Relaxed structures from a DFT study of an O vacancy in amorphous In-Ga-Zn oxide (In:Ga:Zn = 4:2:3)

They can include metastable forms and reference structures, such as a clean host or a free molecule. Learned potentials proposed many of the starting structures, and made any amorphous part.

A periodic cell (Ga16In32O95Zn24, charge +2), relaxed in HSE06:
167
Lattice="12.9333 0 0 0 12.9333 0 0 0 12.9333" pbc="T T T"
O 10.273 9.764 0.045
Zn 3.662 1.843 0.064
Zn 3.008 4.665 0.14
O 2.046 0.694 0.466
Ga 11.204 8.236 0.539
O 5.224 0.783 0.688
Zn 8.366 9.966 0.672
Ga 6.929 1.387 0.892
O 1.591 5.73 0.886
O 12.843 9.084 0.862
O 7.066 3.186 1.048
In 11.85 11.078 1.037
Zn 5.535 4.324 1.233
O 8.909 5.706 1.25
O 6.934 8.565 1.203
In 3.581 10.098 1.313
O 0.138 2.441 1.548
O 3.797 3.375 1.475
O 4.097 8.089 1.538
O 9.816 2.784 1.77
O 11.819 4.988 1.839
Zn 2.718 6.869 2.012
Zn 1.066 0.767 2.155
Ga 11.546 3.139 2.165
Zn 7.593 6.964 2.151
O 10.535 7.767 2.162
O 5.213 10.858 2.312
Zn 5.138 12.786 2.334
Ga 10.39 5.987 2.4
O 12.773 12.303 2.381
O 8.08 10.659 2.461
O 7.094 0.701 2.642
In 8.204 3.972 2.615
Zn 0.664 5.233 2.565
O 6.559 5.398 2.628
Zn 0.619 8.836 2.764
Ga 6.568 9.56 2.795
O 10.88 10.519 2.833
O 2.436 9.701 3.097
O 1.109 7.034 3.232
Ga 8.132 12.285 3.28
In 3.197 3.135 3.452
O 1.915 1.517 3.723
O 7.839 8.19 3.688
In 9.743 9.063 3.736
O 3.728 6.301 3.794
O 11.612 2.708 3.947
O 9.612 5.265 3.898
Zn 3.919 8.378 3.928
O 1.506 4.273 4.014
O 9.722 12.848 3.994
O 5.097 3.35 4.125
O 4.715 0.24 4.193
In 11.978 11.689 4.204
Zn 6.224 1.718 4.331
O 8.033 2.861 4.401
In 5.469 5.329 4.399
O 5.593 9.312 4.43
In 9.863 1.887 4.51
O 12.838 9.6 4.541
Zn 0.457 2.64 4.598
O 10.79 7.576 4.915
O 7.355 11.952 4.931
In 1.957 6.279 5.068
In 1.832 10.128 5.201
In 5.417 11.337 5.15
O 0.95 12.155 5.249
In 2.798 0.354 5.264
Ga 10.227 5.932 5.539
Zn 6.905 8.102 5.48
O 2.867 8.243 5.568
O 9.411 9.889 5.652
O 6.437 6.283 5.834
Ga 12.153 8.426 5.816
O 3.447 11.321 5.766
O 3.3 2.224 6.022
In 9.227 11.897 6.03
O 11.283 12.323 6.059
O 0.417 7.136 6.212
O 6.34 1.776 6.321
O 11.429 4.856 6.428
O 0.127 1.993 6.47
Zn 7.94 2.942 6.525
O 9.704 2.044 6.583
O 1.899 4.881 6.763
Ga 4.808 2.567 7.045
Zn 1.748 2.897 7.037
O 9.3 6.601 7.065
In 0.085 12.811 7.126
O 7.189 8.823 7.273
In 11.41 2.989 7.403
O 4.704 4.389 7.359
In 9.433 8.744 7.388
O 11.548 9.121 7.402
O 1.56 9.991 7.399
O 5.519 11.456 7.361
Zn 2.775 8.342 7.493
Zn 6.511 0.204 7.582
Zn 6.399 5.494 7.592
O 2.189 0.209 7.684
In 0.097 5.745 7.68
O 8.341 12.542 7.734
In 3.209 11.317 7.941
O 7.545 3.998 8.036
Ga 5.931 9.819 8.143
Ga 3.196 5.007 8.208
Zn 9.48 0.893 8.5
O 4.952 1.342 8.487
O 2.275 6.772 8.462
O 4.103 9.45 8.493
Ga 9.936 5.778 8.609
O 2.506 3.157 8.805
In 0.028 9.752 8.829
O 9.993 3.935 8.881
O 12.795 3.969 8.874
O 11.558 6.567 8.903
O 12.609 11.791 8.893
O 11.249 1.498 9.002
O 5.948 6.523 9.152
O 9.134 8.894 9.443
In 2.859 1.175 9.47
Ga 8.191 3.567 9.76
O 8.177 1.623 9.891
In 7.429 7.743 9.873
O 6.382 9.631 9.909
O 8.817 6.094 10.036
O 3.35 5.259 10.118
O 3.066 11.702 10.082
Ga 2.405 7.086 10.324
O 1.594 8.95 10.257
In 5.896 1.636 10.355
In 11.214 3.211 10.427
In 1.404 4.187 10.368
In 11.941 0.027 10.492
O 9.938 12.191 10.487
Zn 12.03 7.254 10.582
O 11.886 9.231 10.633
O 1.013 0.936 10.707
O 6.493 3.636 10.654
In 3.594 9.745 10.725
O 6.592 12.568 10.681
In 5.372 5.394 10.785
In 9.951 10.137 10.854
O 0.854 6.284 10.958
Ga 8.368 0.012 11.115
O 4.043 1.354 11.138
O 3.886 7.743 11.233
Ga 6.391 10.841 11.303
O 9.347 3.764 11.491
O 12.608 3.981 11.725
O 7.047 6.883 11.819
In 1.924 12.293 11.833
O 11.374 1.588 11.893
Zn 0.585 9.619 11.894
O 8.114 10.792 11.913
O 2.254 3.265 12.021
In 8.963 5.751 12.091
O 12.74 11.602 12.106
O 11.136 6.77 12.35
O 5.081 10.016 12.292
In 0.526 2.142 12.497
O 2.375 10.406 12.611
Zn 12.889 5.624 12.719
O 8.338 0.837 12.763
Zn 9.669 2.265 12.814
O 4.784 5.547 12.812
In 5.36 7.757 12.824

A periodic cell (Ga16In32O95Zn24, charge +2), relaxed in r2SCAN:
167
Lattice="12.9333 0 0 0 12.9333 0 0 0 12.9333" pbc="T T T"
Zn 9.837 2.131 0.021
O 10.323 9.6 0.002
Zn 2.94 4.607 0.198
O 2.136 0.687 0.447
O 5.276 0.971 0.511
Ga 11.366 8.205 0.618
O 9.645 12.385 0.726
Zn 8.511 9.59 0.751
Ga 6.968 1.591 0.881
O 1.552 5.676 0.938
O 12.886 9.215 0.919
In 11.564 11.273 0.943
O 7.046 3.388 0.986
O 8.786 5.657 1.243
O 6.86 8.495 1.189
Zn 5.427 4.402 1.293
In 3.56 10.152 1.327
O 0.142 2.448 1.554
O 3.79 3.377 1.565
O 4.019 8.115 1.602
O 11.736 4.96 1.876
O 9.767 2.635 1.971
Zn 2.603 6.902 2.01
Zn 1.082 0.758 2.129
O 10.468 7.752 2.15
Zn 5.203 12.88 2.1
Ga 11.544 3.129 2.194
Zn 7.558 6.93 2.162
Ga 10.288 5.968 2.346
O 12.777 12.299 2.299
O 7.267 0.514 2.355
O 5.216 10.957 2.381
Ga 8.759 12.292 2.372
O 8.123 10.554 2.453
Zn 0.547 5.292 2.621
In 8.123 4.031 2.67
O 6.433 5.426 2.666
Zn 0.611 8.96 2.757
Ga 6.583 9.534 2.752
O 10.841 10.535 2.82
O 2.45 9.802 3.134
O 1.009 7.11 3.235
In 3.127 3.186 3.503
O 1.845 1.54 3.707
O 7.801 8.174 3.661
In 9.711 9.071 3.717
O 3.589 6.342 3.767
O 4.688 0.416 3.95
O 9.498 5.284 3.906
Zn 3.86 8.4 3.889
O 9.696 12.819 3.862
O 11.617 2.744 3.982
O 1.413 4.325 4.058
In 12.015 11.698 4.137
In 9.807 1.894 4.3
O 7.839 2.717 4.299
Zn 6.497 1.246 4.404
In 5.372 5.555 4.427
O 5.564 9.327 4.361
O 4.965 3.531 4.46
O 12.844 9.627 4.56
Zn 0.43 2.646 4.668
In 5.357 11.407 4.714
O 10.728 7.591 4.933
In 1.858 6.315 5.098
In 2.801 0.394 5.221
In 1.859 10.185 5.233
O 0.989 12.18 5.241
O 7.085 12.406 5.237
Zn 6.944 8.343 5.495
Ga 10.096 5.965 5.573
O 2.842 8.274 5.559
O 9.203 9.941 5.567
O 3.571 11.406 5.746
O 6.428 6.54 5.768
Ga 12.112 8.443 5.807
O 3.088 2.314 5.945
In 9.189 12.005 5.854
O 11.281 12.31 5.972
Ga 4.747 3.009 6.275
O 0.331 7.129 6.268
O 9.559 1.972 6.374
Zn 7.843 2.888 6.373
O 11.236 4.797 6.448
O 6.125 1.81 6.466
O 0.004 1.961 6.517
O 1.759 4.857 6.821
Zn 1.593 2.855 7.149
O 4.614 4.63 7.137
O 9.235 6.712 7.111
In 0.061 12.79 7.098
Zn 6.717 0.088 7.281
O 7.122 9.015 7.302
In 11.162 2.859 7.404
In 9.369 8.894 7.367
O 11.508 9.211 7.367
O 1.611 10.085 7.401
Zn 6.307 5.764 7.479
Zn 2.878 8.429 7.476
O 7.473 4.245 7.618
In 12.849 5.63 7.641
O 2.233 0.291 7.701
O 8.444 12.263 7.744
O 5.422 11.74 7.875
In 3.276 11.419 7.977
Ga 3.152 5.086 8.143
Ga 5.939 10.009 8.263
O 2.406 6.856 8.396
O 4.108 9.52 8.536
Ga 9.838 5.86 8.667
O 2.516 3.123 8.8
In 0.055 9.751 8.797
Zn 9.296 0.492 8.943
O 12.669 3.842 8.86
O 9.821 3.973 8.907
O 11.511 6.549 8.929
O 12.588 11.809 8.88
O 10.998 1.462 9.101
O 5.908 6.565 9.129
Ga 7.974 3.592 9.238
O 7.789 1.747 9.268
O 9.085 8.904 9.42
In 2.83 1.176 9.569
In 7.409 7.733 9.925
O 3.352 5.232 10.05
O 6.305 9.572 10.027
O 8.794 6.141 10.143
O 1.609 8.971 10.246
O 3.072 11.816 10.172
In 1.415 4.154 10.324
Ga 2.416 7.111 10.256
In 11.911 0.02 10.496
In 11.152 3.239 10.465
Zn 12.048 7.196 10.606
O 11.937 9.193 10.575
O 9.882 12.136 10.645
O 1.025 0.943 10.715
In 3.59 9.773 10.734
In 6.415 1.52 10.805
O 4.393 1.653 10.828
O 6.861 3.9 10.754
In 5.309 5.417 10.761
O 0.909 6.227 10.845
In 10.017 10.011 10.844
O 6.859 12.435 11.073
O 3.877 7.739 11.216
Ga 6.398 10.728 11.44
O 12.713 3.94 11.69
O 6.85 6.784 11.825
O 9.707 3.74 11.877
Zn 0.541 9.577 11.928
In 1.804 12.226 11.883
O 11.444 1.522 11.95
O 2.355 3.18 11.998
In 8.352 5.224 12.045
Ga 8.6 12.419 12.006
O 8.129 10.501 12.051
O 12.681 11.576 12.05
O 8.106 1.296 12.373
O 11.479 6.808 12.425
O 5.016 10.009 12.416
In 0.543 2.131 12.508
O 2.343 10.351 12.608
Zn 0.003 5.589 12.696
Zn 3.692 1.88 12.787
O 4.665 5.517 12.812
In 5.237 7.712 12.866

A periodic cell (Ga16In32O95Zn24, charge +2), relaxed in HSE06:
167
Lattice="12.9333 0 0 0 12.9333 0 0 0 12.9333" pbc="T T T"
Zn 9.821 2.158 0.003
Zn 2.956 4.607 0.175
O 2.12 0.69 0.441
O 5.274 0.977 0.505
Ga 11.363 8.213 0.626
Zn 8.51 9.591 0.749
O 9.637 12.363 0.736
Ga 6.963 1.582 0.88
O 1.565 5.663 0.941
O 12.872 9.228 0.939
O 7.044 3.368 1.016
In 11.557 11.267 0.96
O 8.782 5.65 1.239
O 6.856 8.482 1.192
Zn 5.442 4.408 1.279
In 3.557 10.124 1.326
O 0.119 2.44 1.529
O 3.794 3.397 1.56
O 4.014 8.104 1.567
O 11.729 4.961 1.908
O 9.771 2.646 1.961
Zn 2.614 6.89 2.014
Zn 1.055 0.766 2.122
O 10.442 7.751 2.138
Zn 5.205 12.862 2.08
Ga 11.54 3.131 2.193
Zn 7.557 6.925 2.173
O 7.253 0.496 2.345
Ga 10.277 5.967 2.345
O 12.77 12.287 2.313
O 8.114 10.55 2.447
O 5.205 10.942 2.359
Ga 8.749 12.283 2.378
Zn 0.545 5.307 2.62
In 8.134 4.022 2.666
O 6.444 5.411 2.68
Ga 6.584 9.524 2.743
Zn 0.625 8.965 2.772
O 10.835 10.534 2.843
O 2.465 9.802 3.145
O 1.024 7.113 3.238
In 3.105 3.2 3.468
O 1.852 1.551 3.697
O 7.804 8.18 3.67
In 9.713 9.06 3.727
O 3.591 6.364 3.785
O 4.684 0.394 3.931
O 9.49 5.294 3.908
Zn 3.845 8.406 3.911
O 9.653 12.83 3.875
O 11.622 2.709 3.966
O 1.419 4.332 4.059
In 12.033 11.676 4.145
In 9.816 1.892 4.311
O 7.852 2.704 4.283
O 5.557 9.33 4.339
Zn 6.52 1.208 4.393
In 5.362 5.546 4.412
O 4.899 3.551 4.468
O 12.864 9.629 4.582
Zn 0.428 2.651 4.676
In 5.335 11.395 4.681
O 10.746 7.59 4.927
In 1.857 6.322 5.1
In 2.81 0.387 5.184
O 1.007 12.182 5.25
O 7.066 12.359 5.224
In 1.868 10.191 5.256
Zn 6.914 8.332 5.496
Ga 10.109 5.97 5.572
O 2.824 8.284 5.577
O 9.258 9.938 5.578
O 6.345 6.55 5.78
Ga 12.121 8.439 5.816
O 3.579 11.417 5.752
In 9.202 11.987 5.839
O 11.294 12.32 5.949
O 3.092 2.257 5.983
Ga 4.735 2.986 6.268
O 0.324 7.106 6.259
O 6.132 1.804 6.428
O 9.582 2.013 6.368
Zn 7.844 2.884 6.364
O 11.238 4.794 6.444
O 0.006 1.966 6.527
O 1.766 4.858 6.83
O 9.256 6.72 7.111
In 0.066 12.799 7.091
Zn 6.7 0.057 7.237
Zn 1.606 2.845 7.165
O 4.616 4.574 7.18
O 7.128 9.059 7.274
In 11.168 2.869 7.418
In 9.377 8.893 7.37
O 11.522 9.198 7.376
O 1.616 10.101 7.418
Zn 6.293 5.732 7.479
Zn 2.881 8.444 7.495
O 7.485 4.235 7.619
In 12.844 5.615 7.628
O 8.456 12.31 7.7
O 2.214 0.277 7.753
O 5.416 11.745 7.91
In 3.28 11.433 7.995
Ga 3.155 5.077 8.152
Ga 5.937 10.01 8.266
O 2.441 6.853 8.397
O 4.108 9.54 8.556
Ga 9.848 5.869 8.674
O 2.495 3.115 8.831
In 0.05 9.782 8.799
Zn 9.289 0.507 8.94
O 12.66 3.845 8.855
O 9.815 3.988 8.922
O 11.528 6.535 8.923
O 12.562 11.829 8.867
O 10.991 1.477 9.108
O 5.947 6.563 9.132
Ga 7.971 3.592 9.243
O 7.782 1.755 9.3
O 9.085 8.93 9.41
In 2.807 1.174 9.591
In 7.425 7.741 9.93
O 6.338 9.57 10.013
O 3.368 5.226 10.05
O 8.84 6.194 10.163
Ga 2.426 7.11 10.248
O 3.052 11.809 10.198
In 1.412 4.161 10.321
O 1.597 8.972 10.251
In 11.902 0.027 10.498
In 11.15 3.246 10.463
Zn 12.058 7.212 10.592
O 11.933 9.212 10.563
O 1.013 0.931 10.731
In 5.324 5.426 10.748
In 3.56 9.778 10.748
O 9.883 12.131 10.652
In 6.405 1.488 10.803
O 4.396 1.634 10.814
O 6.875 3.933 10.752
O 0.926 6.221 10.831
In 10.017 10.014 10.843
O 6.858 12.425 11.098
O 3.871 7.751 11.21
Ga 6.404 10.712 11.431
O 12.715 3.942 11.674
O 6.859 6.799 11.819
O 11.439 1.536 11.935
O 9.707 3.763 11.863
Zn 0.527 9.59 11.936
In 1.787 12.223 11.898
O 2.345 3.178 11.988
In 8.368 5.252 12.024
O 8.132 10.494 12.046
Ga 8.603 12.409 12.014
O 12.671 11.585 12.064
O 8.101 1.285 12.38
O 11.523 6.833 12.427
O 5.015 9.999 12.392
In 0.535 2.139 12.494
O 2.341 10.362 12.627
Zn 0.034 5.599 12.673
Zn 3.68 1.868 12.775
O 4.684 5.519 12.792
In 5.239 7.716 12.845
O 10.327 9.602 12.929

A periodic cell (Ga16In32O95Zn24), relaxed in r2SCAN:
167
Lattice="12.9333 0 0 0 12.9333 0 0 0 12.9333" pbc="T T T"
Zn 9.791 2.127 -0.001
Zn 3.654 1.943 0.103
Zn 2.929 4.692 0.219
O 2.065 0.741 0.49
Ga 11.328 8.285 0.598
Zn 8.463 9.626 0.718
O 9.657 12.417 0.715
O 5.2 0.951 0.787
Ga 6.894 1.589 0.847
O 7.031 3.42 0.909
O 1.528 5.788 0.913
O 12.859 9.285 0.893
In 11.569 11.354 0.934
O 8.703 5.693 1.244
O 6.862 8.511 1.23
Zn 5.402 4.427 1.298
In 3.541 10.2 1.309
O 3.976 8.176 1.483
O 0.138 2.528 1.559
O 3.748 3.427 1.58
O 11.712 5.051 1.829
O 9.779 2.699 1.934
Zn 2.582 7.002 2.022
O 10.386 7.823 2.104
Zn 1.08 0.867 2.201
Ga 11.541 3.223 2.17
O 5.28 10.901 2.158
Ga 10.239 6.037 2.288
Zn 7.431 6.932 2.264
O 12.767 12.398 2.31
Zn 5.311 12.797 2.322
O 7.355 0.589 2.365
Ga 8.796 12.329 2.391
O 8.176 10.569 2.458
In 8.109 4.047 2.63
Zn 0.539 5.364 2.588
Zn 0.573 9.04 2.747
O 6.387 5.372 2.755
Ga 6.566 9.642 2.775
O 10.91 10.53 2.8
O 2.436 9.841 3.114
O 0.946 7.189 3.223
O 1.945 1.672 3.739
In 3.264 3.33 3.665
O 3.594 6.536 3.733
O 7.775 8.202 3.712
In 9.676 9.151 3.716
O 9.852 12.86 3.815
O 9.515 5.327 3.865
Zn 3.91 8.492 3.948
O 11.629 2.844 3.961
O 1.406 4.426 4.036
O 4.815 0.307 4.15
In 11.979 11.779 4.138
In 9.835 1.937 4.247
O 7.873 2.774 4.27
Zn 6.65 1.177 4.437
In 5.102 5.195 4.446
O 5.574 9.469 4.413
Zn 0.453 2.762 4.634
O 12.836 9.696 4.574
O 10.743 7.647 4.895
O 7.347 12.337 4.983
In 1.864 6.399 5.055
In 2.868 0.436 5.203
In 1.842 10.253 5.211
O 0.999 12.263 5.191
In 5.535 11.436 5.261
Zn 6.804 8.147 5.431
Ga 10.166 5.99 5.505
O 2.816 8.359 5.576
O 9.327 10.039 5.601
O 6.047 6.44 5.705
Ga 12.118 8.49 5.792
O 3.515 11.422 5.775
In 9.22 12.108 5.938
O 3.351 2.304 6.011
O 11.31 12.369 6.022
O 6.326 1.815 6.341
O 9.634 2.014 6.326
O 0.337 7.169 6.26
Zn 7.932 2.965 6.372
O 11.299 4.845 6.413
O 0.076 2.031 6.476
O 1.815 4.882 6.779
O 9.253 6.703 7.026
Ga 4.825 2.57 7.138
Zn 1.723 2.848 7.073
In 0.122 12.848 7.094
O 7.142 8.868 7.213
In 9.375 8.861 7.311
In 11.233 2.893 7.374
O 4.677 4.399 7.409
Zn 6.233 5.706 7.44
O 11.511 9.203 7.375
O 1.593 10.128 7.412
Zn 2.822 8.462 7.487
O 5.558 11.558 7.467
O 7.538 4.313 7.617
In 12.899 5.671 7.641
O 2.214 0.33 7.699
Zn 6.644 0.324 7.702
O 8.389 12.413 7.804
In 3.273 11.462 7.958
Ga 3.141 5.058 8.165
Ga 5.955 9.877 8.165
O 2.385 6.862 8.386
O 4.115 9.553 8.524
O 5.007 1.37 8.578
Ga 9.852 5.836 8.575
O 2.493 3.155 8.803
O 9.902 3.96 8.822
In 0.034 9.798 8.79
O 12.688 3.902 8.851
O 11.487 6.573 8.908
O 12.584 11.846 8.867
Zn 9.324 0.605 8.989
O 11.066 1.493 9.087
O 5.837 6.615 9.068
O 7.877 1.909 9.336
Ga 8.015 3.789 9.307
O 9.158 8.772 9.409
In 3.021 1.24 9.573
In 7.424 7.667 9.85
O 6.464 9.606 9.9
O 8.615 5.874 9.96
O 3.28 5.261 10.077
O 3.143 11.838 10.126
O 1.588 8.998 10.242
In 1.367 4.161 10.337
Ga 2.38 7.12 10.251
In 11.127 3.266 10.45
In 11.954 0.056 10.492
In 6.201 1.59 10.541
Zn 12.012 7.257 10.581
O 11.912 9.258 10.564
O 9.889 12.175 10.633
O 1.075 0.996 10.696
O 6.721 3.944 10.743
In 5.234 5.503 10.737
In 3.558 9.787 10.714
O 0.852 6.267 10.821
In 9.967 10.047 10.806
O 6.828 12.514 10.895
O 4.278 1.629 11.2
O 3.881 7.738 11.159
Ga 6.392 10.801 11.293
O 12.632 3.987 11.7
O 9.607 3.729 11.812
O 6.874 6.831 11.778
O 11.431 1.552 11.941
Zn 0.526 9.669 11.914
In 1.875 12.328 11.859
O 2.273 3.292 12.044
O 8.083 10.597 12.028
Ga 8.57 12.482 11.966
In 8.178 5.127 12.103
O 12.725 11.641 12.051
O 5.053 10.009 12.259
O 8.066 1.291 12.386
O 11.451 6.884 12.406
In 0.528 2.171 12.511
O 2.36 10.431 12.568
Zn 12.909 5.649 12.676
O 4.683 5.581 12.819
In 5.264 7.787 12.832
O 10.279 9.659 12.892

A periodic cell (Ga16In32O95Zn24), relaxed in HSE06:
167
Lattice="12.9333 0 0 0 12.9333 0 0 0 12.9333" pbc="T T T"
Zn 9.767 2.172 0.002
Zn 3.657 1.91 0.109
Zn 2.959 4.678 0.173
O 2.046 0.739 0.476
Ga 11.333 8.278 0.611
Zn 8.46 9.611 0.725
O 9.669 12.359 0.74
O 5.196 0.871 0.75
Ga 6.881 1.524 0.854
O 1.556 5.749 0.922
O 12.847 9.3 0.91
O 6.992 3.325 1.002
In 11.578 11.333 0.953
O 8.707 5.686 1.231
O 6.852 8.494 1.237
Zn 5.423 4.413 1.258
In 3.529 10.169 1.303
O 3.955 8.158 1.443
O 0.116 2.515 1.535
O 3.755 3.413 1.548
O 9.782 2.703 1.95
O 11.702 5.045 1.869
Zn 2.594 6.976 2.025
O 10.389 7.808 2.111
Zn 1.056 0.868 2.187
Ga 11.539 3.218 2.174
O 5.258 10.852 2.156
Ga 10.223 6.024 2.304
Zn 7.433 6.916 2.263
O 12.762 12.378 2.326
Zn 5.307 12.743 2.304
O 7.335 0.517 2.37
Ga 8.802 12.296 2.402
O 8.168 10.544 2.47
In 8.107 4.031 2.612
Zn 0.534 5.37 2.587
O 6.389 5.357 2.743
Zn 0.589 9.041 2.759
Ga 6.561 9.616 2.776
O 10.891 10.531 2.821
O 2.443 9.848 3.121
O 0.959 7.188 3.214
In 3.247 3.346 3.616
O 1.95 1.68 3.722
O 7.77 8.193 3.716
In 9.669 9.132 3.718
O 3.592 6.555 3.754
O 9.821 12.863 3.835
O 9.492 5.333 3.883
O 11.639 2.804 3.951
O 1.404 4.429 4.037
Zn 3.883 8.514 3.971
O 4.809 0.271 4.131
In 11.981 11.762 4.144
O 7.883 2.75 4.248
In 9.845 1.934 4.26
Zn 6.649 1.15 4.416
In 5.094 5.194 4.409
O 5.567 9.464 4.415
Zn 0.453 2.759 4.644
O 12.844 9.694 4.585
O 10.728 7.645 4.913
In 1.862 6.403 5.049
O 7.318 12.337 5.059
In 2.872 0.434 5.16
In 1.834 10.267 5.229
O 1.004 12.272 5.196
In 5.512 11.417 5.255
Zn 6.783 8.124 5.434
Ga 10.14 5.995 5.531
O 2.783 8.373 5.586
O 9.351 10.036 5.588
O 6.048 6.401 5.688
Ga 12.12 8.479 5.793
O 3.5 11.439 5.785
In 9.232 12.085 5.919
O 3.331 2.261 6.034
O 11.317 12.376 6.003
O 0.321 7.136 6.228
O 6.309 1.821 6.327
O 9.641 2.068 6.325
Zn 7.913 2.982 6.304
O 11.262 4.836 6.431
O 0.059 2.041 6.495
O 1.812 4.883 6.79
Ga 4.806 2.546 7.137
Zn 1.721 2.842 7.079
O 9.263 6.724 7.072
In 0.117 12.858 7.087
O 7.129 8.903 7.184
In 9.38 8.888 7.3
In 11.214 2.905 7.408
O 4.674 4.37 7.427
Zn 6.233 5.686 7.432
O 11.525 9.204 7.367
O 1.58 10.152 7.424
Zn 2.81 8.484 7.497
O 5.545 11.562 7.451
Zn 6.676 0.29 7.585
O 7.537 4.285 7.605
In 12.886 5.644 7.609
O 2.174 0.321 7.75
O 8.422 12.408 7.772
In 3.262 11.484 7.967
Ga 3.147 5.053 8.169
Ga 5.943 9.889 8.153
O 2.43 6.862 8.379
O 4.103 9.585 8.516
O 4.956 1.335 8.564
Ga 9.877 5.894 8.64
O 2.458 3.166 8.82
In 0.019 9.829 8.787
O 12.644 3.904 8.854
O 9.827 4.024 8.914
O 11.55 6.585 8.885
O 12.538 11.872 8.859
Zn 9.316 0.549 9.022
O 11.014 1.527 9.113
O 5.952 6.627 9.058
O 7.807 1.821 9.342
Ga 7.978 3.655 9.252
O 9.103 8.988 9.35
In 2.972 1.253 9.577
In 7.459 7.765 9.86
O 6.417 9.629 9.895
O 3.333 5.262 10.068
O 8.893 6.255 10.146
O 3.13 11.835 10.145
Ga 2.41 7.12 10.234
O 1.59 8.999 10.236
In 1.365 4.183 10.33
In 11.949 0.079 10.5
In 6.123 1.443 10.474
In 11.117 3.281 10.475
Zn 12.039 7.254 10.575
O 11.921 9.261 10.553
O 1.059 0.983 10.706
O 6.868 4.093 10.7
In 5.294 5.542 10.712
In 3.547 9.795 10.711
O 9.895 12.18 10.659
O 0.895 6.261 10.815
In 9.999 10.063 10.817
O 6.831 12.482 10.942
O 3.893 7.755 11.137
O 4.258 1.64 11.18
Ga 6.395 10.775 11.32
O 12.646 3.995 11.684
O 6.869 6.901 11.762
O 11.431 1.571 11.939
O 9.648 3.784 11.856
Zn 0.524 9.672 11.915
In 1.856 12.321 11.864
O 2.263 3.287 12.011
In 8.321 5.294 11.99
O 8.087 10.583 12.039
Ga 8.59 12.459 12.005
O 12.71 11.643 12.056
O 5.037 10.002 12.258
O 8.095 1.254 12.429
O 11.514 6.895 12.415
In 0.529 2.184 12.497
O 2.353 10.439 12.578
Zn 0.019 5.647 12.67
O 4.711 5.574 12.782
In 5.258 7.789 12.818
O 10.278 9.632 12.887
